Relaxed crystal structures

Li2PbSn (Fm-3m), relaxed in PBE:
{"group": "Fm-3m", "cell": {"a": 7.027}, "sites": [["Pb", "4a", 0, 0, 0], ["Li", "8c", 0.25, 0.25, 0.25], ["Sn", "4b", 0.5, 0.5, 0.5]]}

Li2ThSn (Fm-3m), relaxed in PBE:
{"group": "Fm-3m", "cell": {"a": 6.922}, "sites": [["Th", "4a", 0, 0, 0], ["Li", "8c", 0.25, 0.25, 0.25], ["Sn", "4b", 0.5, 0.5, 0.5]]}

LiPtSn2 (Fm-3m), relaxed in r2SCAN:
{"group": "Fm-3m", "cell": {"a": 6.713}, "sites": [["Pt", "4a", 0, 0, 0], ["Sn", "8c", 0.25, 0.25, 0.25], ["Li", "4b", 0.5, 0.5, 0.5]]}

Li2AcSn (Fm-3m), relaxed in r2SCAN:
{"group": "Fm-3m", "cell": {"a": 7.234}, "sites": [["Ac", "4a", 0, 0, 0], ["Li", "8c", 0.25, 0.25, 0.25], ["Sn", "4b", 0.5, 0.5, 0.5]]}
